Relaxed structures from a DFT study of interstitial H near the interface of Al2O3 on 4H-SiC(0001)

They can include metastable forms and reference structures, such as a clean host or a free molecule. Learned potentials proposed many of the starting structures, and made any amorphous part.

A periodic cell (Al50C75H5O81Si75, charge -1), relaxed in r2SCAN:
286
Lattice="11.0974 0 0 -0.4268 11.0892 0 0.2194 0.2714 24.2736" pbc="T T T"
C 8.17 0.782 0.118
C 10.322 3.067 0.222
C 7.309 3.732 0.209
C 4.276 4.423 0.178
C 6.479 6.641 0.224
C 0.429 8.193 0.209
C 5.578 9.614 0.18
C 0.049 0.076 0.294
C 5.168 1.503 0.316
C 3.425 7.501 0.289
C 8.668 8.898 0.266
C 2.581 10.464 0.283
C 2.207 2.322 0.38
C 1.288 5.224 0.386
C 9.454 5.965 0.427
Si 6.479 0.251 0.802
Si 8.6 2.506 0.787
Si 5.603 3.256 0.841
Si 4.734 6.175 0.768
Si 6.883 8.386 0.792
Si 0.452 1.826 0.884
Si 7.725 5.435 0.901
Si 1.696 7.005 0.871
Si 3.917 9.196 0.905
Si 0.866 9.882 0.882
Si 8.991 10.669 0.854
Si 3.485 1.058 0.983
Si 2.632 4.042 1.004
Si 9.907 7.686 0.989
Si 10.699 4.727 1.053
C 6.464 0.285 2.724
C 8.595 2.51 2.724
C 5.598 3.257 2.75
C 4.731 6.213 2.708
C 6.9 8.426 2.714
C 3.468 1.047 2.827
C 0.486 1.792 2.78
C 2.613 4.013 2.85
C 7.727 5.459 2.788
C 1.745 6.957 2.779
C 9.875 7.694 2.844
C 3.886 9.194 2.779
C 0.909 9.914 2.776
C 9.017 10.657 2.755
C 10.712 4.729 2.884
Si 1.751 0.547 3.419
Si 9.863 1.292 3.396
Si 6.888 2.017 3.366
Si 3.909 2.778 3.437
Si 8.99 4.223 3.434
Si 6.013 4.984 3.39
Si 3.042 5.748 3.418
Si 8.154 7.192 3.409
Si 5.18 7.936 3.361
Si 2.182 8.681 3.413
Si 10.293 9.43 3.418
Si 7.311 10.15 3.378
Si 4.34 10.9 3.415
Si 0.905 3.5 3.463
Si 0.055 6.467 3.464
C 1.756 0.547 5.306
C 9.866 1.294 5.296
C 6.879 2.021 5.276
C 3.899 2.769 5.318
C 0.908 3.502 5.336
C 9.002 4.236 5.32
C 6.016 4.988 5.288
C 3.042 5.734 5.309
C 0.054 6.464 5.338
C 8.153 7.201 5.301
C 5.175 7.939 5.271
C 2.186 8.679 5.305
C 10.294 9.43 5.304
C 7.307 10.153 5.278
C 4.325 10.898 5.301
Si 6.459 0.296 5.918
Si 3.467 1.039 5.93
Si 0.477 1.775 5.941
Si 8.575 2.514 5.934
Si 5.611 3.262 5.924
Si 2.619 4.004 5.943
Si 10.715 4.734 5.949
Si 7.723 5.477 5.931
Si 4.748 6.222 5.93
Si 1.763 6.957 5.949
Si 9.861 7.702 5.932
Si 6.875 8.434 5.924
Si 3.898 9.169 5.925
Si 0.905 9.909 5.932
Si 9.009 10.657 5.923
C 6.451 0.293 7.802
C 3.467 1.039 7.809
C 0.482 1.774 7.82
C 8.571 2.517 7.822
C 5.613 3.268 7.807
C 2.618 4.001 7.824
C 10.716 4.734 7.826
C 7.732 5.484 7.812
C 4.749 6.223 7.818
C 1.762 6.948 7.828
C 9.861 7.705 7.806
C 6.871 8.437 7.811
C 3.893 9.17 7.815
C 0.907 9.9 7.811
C 9.008 10.659 7.806
Si 5.184 1.539 8.428
Si 10.284 3.001 8.444
Si 8.577 8.934 8.448
Si 2.611 10.402 8.449
Si 10.725 11.13 8.44
Si 8.144 0.788 8.452
Si 2.195 2.275 8.452
Si 7.309 3.776 8.473
Si 4.331 4.494 8.451
Si 1.328 5.223 8.463
Si 9.437 5.984 8.452
Si 6.458 6.71 8.465
Si 3.467 7.449 8.466
Si 0.473 8.173 8.452
Si 5.595 9.663 8.47
C 8.127 0.784 10.35
C 5.186 1.548 10.287
C 10.273 2.987 10.319
C 4.33 4.489 10.339
C 9.45 6.001 10.319
C 6.463 6.712 10.347
C 0.479 8.157 10.336
C 8.573 8.945 10.324
C 2.607 10.406 10.341
C 10.732 11.116 10.318
C 2.205 2.28 10.357
C 7.313 3.797 10.389
C 1.322 5.207 10.359
C 3.456 7.445 10.364
C 5.582 9.659 10.377
Si 3.498 1.043 10.926
Si 0.48 1.762 10.909
Si 8.557 2.511 10.915
Si 0.906 9.873 10.948
Si 9.008 10.66 10.931
Si 6.411 0.3 10.993
Si 5.606 3.259 10.964
Si 2.624 4.014 10.953
Si 10.685 4.728 10.95
Si 7.778 5.549 11.049
Si 4.764 6.218 10.96
Si 1.749 6.918 10.973
Si 9.855 7.722 10.964
Si 6.873 8.431 11.009
Si 3.874 9.167 10.986
H 0.496 1.719 12.377
H 4.742 6.196 12.449
O 10.561 4.669 12.531
O 6.217 0.356 12.627
O 3.669 1.069 12.567
O 8.45 2.459 12.576
O 5.567 3.161 12.619
O 2.753 4.074 12.614
O 1.828 6.874 12.631
O 9.745 7.906 12.61
O 6.917 8.323 12.609
O 3.75 9.272 12.64
O 0.877 9.652 12.583
O 9.118 10.748 12.566
O 7.978 5.745 12.67
Al 4.257 10.866 13.498
Al 3.766 2.783 13.643
Al 8.132 7.461 13.556
Al 6.868 2.357 13.735
Al 9.376 4.07 13.687
Al 1.969 8.482 13.684
Al 10.246 9.444 13.701
Al 9.608 1.049 13.779
Al 2.549 5.427 13.944
O 10.376 2.615 14.143
O 2.206 1.996 14.353
O 10.607 11.168 14.402
O 7.978 1.029 14.609
O 5.069 1.86 14.619
O 7.727 3.767 14.592
O 8.738 8.95 14.626
O 2.678 10.246 14.629
O 3.899 4.384 14.743
O 2.881 7.098 14.732
O 0.437 8.592 14.729
Al 1.631 0.272 14.954
O 1.255 4.585 15.004
O 9.75 5.239 15.047
Al 0.753 2.818 15.102
O 7.628 6.855 15.233
O 5.153 10.439 15.165
Al 7.947 5.159 15.702
Al 6.694 11.178 15.775
Al 0.111 5.503 16.008
Al 3.791 9.631 16.083
H 1.466 1.463 16.177
Al 8.157 8.4 16.216
Al 4.748 1.362 16.266
Al 4.409 4.391 16.417
Al 2.84 7.159 16.494
Al 0.365 8.602 16.537
O 0.52 10.504 16.624
O 10.757 2.504 16.653
O 0.983 6.882 16.666
O 6.192 4.387 16.758
O 4.529 8.008 16.832
O 6.4 1.383 16.896
O 2.313 8.868 16.856
O 7.384 10.024 16.9
O 3.414 11.144 17.041
O 4.018 2.757 17.123
O 9.703 8.407 17.167
O 8.85 5.105 17.31
O 3.246 5.534 17.284
Al 0.234 0.958 17.368
Al 6.809 2.968 17.693
O 0.301 4.743 17.683
O 7.284 7.469 17.721
Al 9.965 3.63 17.81
Al 1.833 10.391 17.9
O 8.461 2.679 18.145
Al 5.624 7.79 18.202
O 1.763 1.054 18.419
Al 1.856 5.177 18.413
Al 8.64 6.51 18.356
O 10.077 0.218 18.474
Al 3.22 2.064 18.547
O 0.589 9.05 18.682
Al 7.141 10.33 18.681
O 5.559 9.492 18.89
Al 9.918 9.047 18.973
O 2.348 3.535 19.172
O 10.539 2.736 19.33
Al 9.154 1.496 19.384
O 6.121 3.468 19.365
O 9.823 7.236 19.439
O 2.707 9.978 19.357
O 4.575 1.186 19.474
O 5.364 6.463 19.516
O 7.349 0.815 19.571
O 8.216 9.323 19.609
O 1.705 6.432 19.703
Al 4.311 10.473 19.665
O 8.133 5.517 19.763
Al 6.475 5.114 19.936
Al 1.795 8.398 19.855
Al 0.983 2.834 20.096
Al 5.915 2.038 20.439
O 3.394 8.12 20.625
Al 9.435 6.277 20.925
O 1.506 1.373 21.05
O 10.22 9.689 20.975
Al 4.44 6.879 21.057
O 9.612 1.135 21.199
O 0.719 4.173 21.21
Al 1.518 5.807 21.437
Al 8.525 9.186 21.408
O 4.521 10.326 21.435
Al 11.156 0.262 21.486
O 1.382 9.075 21.538
O 4.426 2.546 21.613
O 3.437 5.465 21.612
O 11.025 6.835 21.745
O 8.289 7.395 21.715
O 7.203 2.337 21.792
O 6.453 5.145 21.783
O 5.734 7.873 21.859
O 9.258 4.683 22.018
Al 3.038 9.331 22.042
O 7.271 10.348 21.973
Al 2.978 1.443 22.118
Al 8.257 0.937 22.369
Al 7.662 3.95 22.512
Al -0.007 8.524 22.523
Al 5.755 9.591 22.486
Al 3.945 4.054 22.616
Al 6.892 6.78 22.569
Al 10.857 4.195 22.731
O 2.761 10.963 23.034
O 0.392 0.348 23.144
O 3.531 8.05 23.138
O 9.363 9.142 23.128
O 2.604 2.815 23.181
O 1.236 5.258 23.233
H 5.36 1.766 23.495
H 9.729 6.283 23.614

A periodic cell (Al50C75H5O81Si75, charge -1), relaxed in r2SCAN:
286
Lattice="11.0974 0 0 -0.4268 11.0892 0 0.2194 0.2714 24.2736" pbc="T T T"
C 8.167 0.787 0.132
C 10.32 3.072 0.227
C 7.31 3.737 0.208
C 4.279 4.433 0.177
C 6.482 6.646 0.221
C 0.436 8.206 0.201
C 5.58 9.618 0.184
C 0.052 0.088 0.272
C 5.169 1.508 0.317
C 3.426 7.512 0.287
C 8.675 8.907 0.256
C 2.584 10.477 0.276
C 2.213 2.334 0.382
C 1.287 5.232 0.387
C 9.456 5.97 0.425
Si 6.477 0.255 0.805
Si 8.6 2.511 0.79
Si 5.604 3.262 0.836
Si 4.737 6.183 0.761
Si 6.887 8.391 0.785
Si 8.997 10.676 0.847
Si 0.455 1.832 0.876
Si 7.727 5.439 0.896
Si 1.697 7.013 0.866
Si 3.917 9.205 0.902
Si 0.869 9.895 0.872
Si 3.486 1.066 0.98
Si 2.635 4.051 1.004
Si 9.913 7.692 0.977
Si 10.699 4.732 1.052
C 6.462 0.286 2.729
C 8.594 2.511 2.727
C 5.598 3.258 2.749
C 4.731 6.217 2.707
C 6.902 8.428 2.712
C 3.468 1.048 2.828
C 0.486 1.792 2.776
C 7.727 5.46 2.787
C 1.745 6.96 2.777
C 9.877 7.697 2.837
C 3.885 9.198 2.78
C 0.909 9.918 2.772
C 9.019 10.657 2.752
C 2.614 4.016 2.851
C 10.711 4.731 2.885
Si 1.751 0.548 3.416
Si 9.864 1.292 3.391
Si 6.886 2.016 3.365
Si 3.908 2.778 3.434
Si 8.99 4.223 3.431
Si 6.012 4.985 3.385
Si 3.042 5.751 3.415
Si 8.155 7.193 3.403
Si 5.18 7.939 3.357
Si 2.181 8.684 3.41
Si 10.295 9.431 3.413
Si 7.312 10.152 3.376
Si 4.338 10.901 3.416
Si 0.905 3.5 3.458
Si 0.055 6.469 3.459
C 1.755 0.542 5.307
C 9.865 1.288 5.294
C 6.876 2.015 5.276
C 3.895 2.763 5.318
C 0.907 3.496 5.335
C 9 4.231 5.318
C 6.013 4.983 5.286
C 3.039 5.73 5.309
C 0.052 6.46 5.336
C 8.152 7.198 5.298
C 5.173 7.937 5.272
C 2.184 8.677 5.307
C 10.294 9.427 5.305
C 7.306 10.15 5.282
C 4.322 10.895 5.306
Si 6.455 0.291 5.921
Si 3.464 1.034 5.931
Si 0.475 1.769 5.938
Si 8.574 2.507 5.926
Si 5.606 3.255 5.919
Si 2.616 3.998 5.939
Si 10.715 4.729 5.943
Si 7.721 5.472 5.923
Si 4.746 6.217 5.925
Si 1.76 6.953 5.946
Si 9.861 7.699 5.928
Si 6.874 8.429 5.922
Si 3.895 9.167 5.928
Si 0.904 9.906 5.935
Si 9.008 10.652 5.923
C 6.444 0.283 7.812
C 3.459 1.03 7.816
C 0.477 1.762 7.822
C 8.566 2.505 7.813
C 5.604 3.253 7.803
C 2.615 3.99 7.824
C 10.716 4.724 7.823
C 7.729 5.473 7.803
C 4.745 6.213 7.814
C 1.76 6.94 7.828
C 9.861 7.698 7.804
C 6.87 8.426 7.812
C 3.89 9.165 7.825
C 0.905 9.894 7.821
C 9.005 10.65 7.811
Si 5.171 1.527 8.436
Si 10.277 2.989 8.433
Si 4.328 4.483 8.444
Si 9.435 5.975 8.438
Si 8.576 8.925 8.45
Si 10.72 11.12 8.45
Si 8.139 0.778 8.453
Si 2.187 2.264 8.454
Si 7.301 3.759 8.452
Si 1.33 5.213 8.46
Si 6.455 6.698 8.456
Si 3.466 7.44 8.461
Si 0.472 8.165 8.452
Si 5.597 9.648 8.478
Si 2.606 10.398 8.464
C 5.163 1.532 10.308
C 10.26 2.972 10.306
C 4.327 4.473 10.336
C 9.446 5.986 10.302
C 6.46 6.687 10.34
C 0.48 8.144 10.341
C 8.575 8.932 10.327
C 10.724 11.104 10.339
C 8.115 0.773 10.352
C 2.188 2.266 10.365
C 7.298 3.771 10.358
C 1.329 5.193 10.362
C 3.458 7.433 10.358
C 5.59 9.633 10.393
C 2.6 10.401 10.371
Si 0.46 1.757 10.914
Si 8.543 2.5 10.902
Si 10.686 4.712 10.925
Si 4.76 6.203 10.948
Si 8.992 10.649 10.945
Si 6.399 0.281 10.995
Si 3.474 1.045 10.966
Si 5.601 3.244 10.962
Si 2.627 3.989 10.952
Si 7.77 5.504 10.996
Si 1.754 6.909 10.967
Si 9.854 7.704 10.959
Si 6.891 8.393 11.027
Si 3.876 9.153 10.987
Si 0.895 9.855 10.971
H 0.459 1.743 12.394
H 4.72 6.174 12.445
O 10.566 4.628 12.499
O 6.171 0.341 12.621
O 3.592 1.118 12.64
O 8.417 2.498 12.565
O 5.567 3.154 12.63
O 2.802 4.013 12.618
O 7.98 5.586 12.628
O 1.87 6.872 12.627
O 9.766 7.863 12.604
O 6.984 8.2 12.613
O 3.743 9.258 12.639
O 0.856 9.62 12.613
O 9.073 10.756 12.577
Al 4.243 10.842 13.505
Al 9.214 4.216 13.569
Al 8.193 7.328 13.611
Al 3.858 2.814 13.657
Al 1.977 8.493 13.708
Al 10.211 9.404 13.719
Al 9.607 1.095 13.791
Al 6.88 2.374 13.764
Al 2.64 5.472 13.867
O 10.251 2.731 14.22
O 10.564 11.143 14.38
O 7.965 1.035 14.589
O 7.69 3.804 14.624
O 8.752 8.847 14.635
O 2.652 10.196 14.613
O 5.079 1.858 14.654
O 1.245 4.734 14.727
O 9.533 5.683 14.69
O 2.896 7.114 14.74
O 2.066 1.92 14.784
O 3.923 4.377 14.765
O 0.418 8.538 14.799
Al 1.565 0.191 14.949
Al 0.651 3.002 15.115
O 5.174 10.374 15.098
O 7.374 6.886 15.228
Al -0.005 5.742 15.494
Al 7.78 5.226 15.724
Al 6.689 11.149 15.739
Al 3.83 9.553 16.041
H 10.788 4.361 16.21
Al 8.082 8.359 16.207
Al 4.789 1.369 16.317
Al 4.433 4.376 16.457
Al 2.821 7.108 16.501
O 0.61 10.726 16.616
O 11.094 2.338 16.691
O 0.907 6.71 16.714
Al 0.356 8.534 16.652
O 6.239 4.396 16.782
O 2.27 8.821 16.809
O 6.476 1.399 16.875
O 4.503 7.969 16.857
O 7.353 9.981 16.857
O 3.539 11.055 16.994
O 4.091 2.755 17.176
O 8.897 5.189 17.185
O 9.66 8.308 17.161
O 3.219 5.499 17.284
Al 10.106 3.71 17.553
Al 6.948 2.96 17.711
O 7.282 7.45 17.722
Al 0.253 0.962 17.758
Al 1.958 10.443 17.812
O 8.664 2.726 18.129
Al 5.633 7.781 18.217
Al 8.751 6.587 18.296
O 1.982 1.066 18.351
O 9.525 11.021 18.432
Al 1.859 5.205 18.49
O 0.287 4.41 18.587
O 0.578 9.073 18.588
Al 3.328 2.135 18.663
Al 7.182 10.293 18.655
O 5.578 9.487 18.876
Al 9.89 9.141 19.002
O 10.825 2.028 19.236
O 2.552 3.602 19.276
O 2.739 9.958 19.292
Al 9.164 1.383 19.375
O 6.231 3.467 19.36
O 7.408 0.811 19.492
O 4.659 1.173 19.49
O 5.371 6.455 19.517
O 9.876 7.303 19.458
O 8.156 9.246 19.648
O 8.196 5.56 19.696
O 1.747 6.513 19.719
Al 4.338 10.45 19.671
Al 1.81 8.435 19.825
Al 0.935 3.072 19.892
Al 6.545 5.146 19.909
Al 5.922 2.076 20.47
O 3.424 8.168 20.625
Al 9.461 6.301 20.898
O 10.214 9.787 20.939
O 1.549 1.453 21.018
Al 4.439 6.896 21.051
O 9.565 1.186 21.227
O 0.686 4.198 21.218
Al 11.179 0.403 21.439
Al 8.535 9.199 21.415
O 4.53 10.342 21.442
Al 1.501 5.843 21.451
O 1.385 9.105 21.503
O 4.436 2.586 21.603
O 3.425 5.503 21.631
O 8.314 7.396 21.73
O 7.185 2.331 21.812
O 6.492 5.154 21.755
O 11.035 6.87 21.759
O 5.741 7.871 21.865
O 9.259 4.684 22.009
Al 3.037 9.358 22.042
O 7.27 10.356 21.983
Al 2.959 1.483 22.095
Al 8.244 0.938 22.395
Al 7.671 3.954 22.508
Al 0.006 8.573 22.509
Al 5.756 9.59 22.486
Al 3.936 4.078 22.61
Al 6.91 6.783 22.561
Al 10.853 4.19 22.732
O 2.761 10.989 23.03
O 0.386 0.354 23.119
O 3.53 8.078 23.141
O 9.378 9.164 23.117
O 2.619 2.837 23.191
O 1.228 5.262 23.239
H 5.355 1.768 23.497
H 9.734 6.287 23.61

A periodic cell (Al50C75H5O81Si75, charge -1), relaxed in r2SCAN:
286
Lattice="11.0974 0 0 -0.4268 11.0892 0 0.2194 0.2714 24.2736" pbc="T T T"
C 8.168 0.775 0.121
C 10.32 3.054 0.208
C 7.309 3.728 0.212
C 4.272 4.421 0.176
C 6.477 6.639 0.225
C 0.426 8.186 0.208
C 5.574 9.611 0.171
C 0.042 0.066 0.301
C 5.165 1.498 0.317
C 3.42 7.499 0.275
C 8.668 8.893 0.258
C 2.578 10.458 0.276
C 2.206 2.315 0.383
C 1.283 5.211 0.36
C 9.449 5.959 0.423
Si 6.475 0.245 0.799
Si 8.598 2.499 0.785
Si 5.601 3.252 0.838
Si 4.731 6.173 0.761
Si 6.879 8.384 0.787
Si 0.449 1.818 0.882
Si 7.721 5.43 0.901
Si 1.694 6.994 0.855
Si 3.913 9.191 0.895
Si 0.864 9.876 0.88
Si 8.986 10.662 0.859
Si 3.482 1.051 0.982
Si 2.628 4.035 1
Si 10.694 4.716 1.034
Si 9.903 7.678 0.984
C 6.458 0.278 2.726
C 8.591 2.503 2.724
C 5.593 3.252 2.75
C 4.726 6.207 2.707
C 6.895 8.421 2.714
C 3.463 1.039 2.827
C 0.48 1.784 2.779
C 2.609 4.007 2.848
C 7.722 5.453 2.79
C 1.741 6.946 2.769
C 9.87 7.686 2.841
C 3.881 9.187 2.775
C 0.905 9.905 2.775
C 9.009 10.647 2.759
C 10.709 4.721 2.873
Si 1.746 0.539 3.417
Si 9.857 1.284 3.394
Si 6.882 2.01 3.366
Si 3.903 2.771 3.435
Si 8.988 4.217 3.43
Si 6.008 4.978 3.39
Si 3.038 5.742 3.416
Si 8.149 7.186 3.408
Si 5.175 7.929 3.36
Si 2.178 8.671 3.408
Si 10.289 9.421 3.417
Si 7.303 10.143 3.381
Si 4.334 10.892 3.414
Si 0.9 3.493 3.458
Si 0.051 6.458 3.456
C 1.75 0.539 5.306
C 9.859 1.285 5.296
C 6.871 2.014 5.279
C 3.892 2.761 5.319
C 0.904 3.494 5.335
C 8.998 4.229 5.319
C 6.01 4.98 5.292
C 3.036 5.726 5.312
C 0.05 6.456 5.335
C 8.147 7.194 5.303
C 5.168 7.93 5.276
C 2.18 8.67 5.304
C 10.289 9.422 5.304
C 7.298 10.145 5.284
C 4.316 10.889 5.303
Si 6.448 0.288 5.922
Si 3.46 1.032 5.932
Si 0.471 1.767 5.937
Si 8.568 2.507 5.931
Si 5.602 3.255 5.929
Si 2.614 3.997 5.945
Si 10.712 4.728 5.947
Si 7.718 5.47 5.931
Si 4.742 6.212 5.938
Si 9.857 7.694 5.931
Si 6.867 8.425 5.928
Si 3.891 9.161 5.928
Si 0.9 9.901 5.932
Si 9.002 10.648 5.921
Si 1.757 6.949 5.951
C 6.436 0.284 7.808
C 3.456 1.033 7.814
C 0.473 1.766 7.816
C 8.561 2.509 7.82
C 5.601 3.259 7.816
C 2.613 3.994 7.831
C 10.714 4.728 7.827
C 7.727 5.475 7.814
C 4.741 6.21 7.832
C 1.756 6.941 7.835
C 9.858 7.697 7.808
C 6.862 8.425 7.82
C 3.884 9.162 7.823
C 0.901 9.893 7.813
C 8.999 10.649 7.805
Si 8.131 0.776 8.446
Si 5.17 1.531 8.441
Si 10.277 2.993 8.434
Si 9.433 5.977 8.449
Si 8.571 8.923 8.448
Si 10.716 11.123 8.436
Si 2.183 2.269 8.453
Si 7.297 3.766 8.472
Si 4.322 4.481 8.474
Si 1.328 5.215 8.471
Si 6.452 6.697 8.473
Si 3.461 7.441 8.476
Si 0.468 8.168 8.458
Si 5.585 9.652 8.48
Si 2.603 10.397 8.455
C 8.107 0.77 10.339
C 5.162 1.54 10.307
C 10.264 2.983 10.307
C 9.451 5.994 10.317
C 0.477 8.157 10.35
C 8.567 8.931 10.325
C 2.597 10.406 10.349
C 10.717 11.111 10.316
C 2.183 2.276 10.358
C 7.301 3.785 10.386
C 4.32 4.471 10.38
C 1.328 5.2 10.374
C 6.46 6.692 10.361
C 3.452 7.438 10.376
C 5.572 9.644 10.393
Si 3.468 1.046 10.941
Si 0.46 1.758 10.902
Si 8.548 2.497 10.882
Si 10.689 4.721 10.94
Si 8.99 10.652 10.918
Si 6.386 0.288 11.003
Si 5.604 3.238 11.008
Si 2.613 3.991 10.99
Si 7.784 5.526 11.043
Si 4.756 6.208 10.977
Si 1.746 6.916 10.988
Si 9.854 7.716 10.968
Si 6.869 8.414 11.014
Si 3.859 9.165 11.009
Si 0.897 9.88 10.954
H 0.463 1.72 12.375
O 8.448 2.44 12.536
O 10.593 4.659 12.521
H 4.729 6.191 12.469
O 9.089 10.744 12.55
O 6.168 0.361 12.627
O 3.551 1.103 12.594
O 1.829 6.886 12.648
O 9.762 7.897 12.619
O 6.928 8.274 12.609
O 0.874 9.699 12.601
O 5.61 3.117 12.663
O 2.716 4 12.675
O 8.034 5.679 12.675
O 3.697 9.274 12.659
Al 9.314 4.181 13.636
Al 8.148 7.454 13.577
Al 4.249 10.944 13.6
Al 6.959 2.384 13.684
Al 2.052 8.52 13.673
Al 10.215 9.459 13.696
Al 9.563 1.066 13.754
Al 3.612 2.671 13.758
Al 2.55 5.412 13.975
O 10.26 2.668 14.143
O 10.516 11.17 14.407
O 7.938 1.029 14.567
O 1.997 1.852 14.567
O 7.72 3.791 14.575
O 8.742 8.94 14.614
O 4.815 1.642 14.669
O 2.907 7.081 14.739
O 2.728 10.248 14.656
O 3.865 4.282 14.837
O 0.503 8.771 14.78
Al 1.135 11.168 14.847
Al 0.641 2.89 15.021
O 1.213 4.614 14.966
O 9.735 5.296 15.006
O 5.226 10.282 15.101
O 7.624 6.869 15.233
Al 7.914 5.172 15.741
Al 6.652 11.165 15.744
Al 0.073 5.538 16
Al 3.89 9.594 16.099
Al 8.16 8.422 16.215
Al 4.645 1.435 16.409
Al 4.557 4.505 16.454
Al 2.851 7.173 16.499
O 10.994 2.403 16.616
O 0.979 6.899 16.649
Al 0.408 8.629 16.6
O 0.695 10.815 16.603
H 2.959 1.891 16.722
O 6.371 4.579 16.724
O 6.41 1.376 16.806
O 2.324 8.893 16.842
O 4.543 7.968 16.856
O 7.385 10.03 16.885
O 9.728 8.492 17.139
O 3.652 10.995 17.203
O 8.98 5.145 17.286
O 3.274 5.56 17.273
O 4.663 3 17.458
Al 0.257 0.989 17.609
O 0.34 4.705 17.624
Al 6.698 2.979 17.675
Al 10.006 3.59 17.734
O 7.327 7.474 17.72
Al 1.95 10.456 17.899
O 8.464 2.684 18.055
Al 5.661 7.781 18.218
Al 8.7 6.529 18.348
Al 3.269 2.165 18.4
Al 1.87 5.183 18.377
O 9.641 11.228 18.517
O 1.793 1.083 18.568
O 0.594 9.11 18.593
Al 7.126 10.319 18.664
O 5.564 9.472 18.904
Al 9.907 9.137 18.965
O 2.375 3.569 19.111
O 10.62 2.602 19.188
Al 9.106 1.488 19.355
O 6.253 3.497 19.44
O 9.86 7.297 19.429
O 2.697 9.975 19.403
O 7.361 0.813 19.532
O 4.578 1.228 19.479
O 5.403 6.461 19.524
O 8.193 9.317 19.606
Al 4.311 10.518 19.604
O 8.199 5.541 19.749
O 1.676 6.433 19.661
Al 1.776 8.407 19.829
Al 1.048 2.778 20.03
Al 6.545 5.143 19.956
Al 5.891 2.079 20.459
O 3.364 8.079 20.616
Al 9.462 6.303 20.912
O 10.209 9.726 20.946
Al 4.447 6.873 21.049
O 1.494 1.383 21.101
O 0.715 4.137 21.145
O 9.603 1.183 21.183
Al 1.518 5.788 21.398
Al 8.524 9.192 21.394
O 4.516 10.321 21.399
Al 11.14 0.288 21.492
O 1.364 9.074 21.52
O 4.427 2.564 21.626
O 3.434 5.455 21.592
O -0.057 6.831 21.739
O 8.297 7.4 21.706
O 7.192 2.33 21.814
O 6.493 5.166 21.791
O 5.734 7.875 21.858
O 9.275 4.673 22.008
Al 3.036 9.325 22
O 7.275 10.357 21.968
Al 2.993 1.438 22.112
Al 8.256 0.943 22.368
Al 7.676 3.95 22.515
Al 0 8.52 22.528
Al 5.747 9.602 22.464
Al 3.929 4.056 22.619
Al 6.903 6.795 22.571
Al 10.872 4.152 22.694
O 2.761 10.955 23.027
O 3.523 8.055 23.126
O 9.366 9.132 23.117
O 0.346 0.314 23.153
O 2.607 2.803 23.187
O 1.241 5.221 23.201
H 5.359 1.763 23.497
H 9.721 6.27 23.609
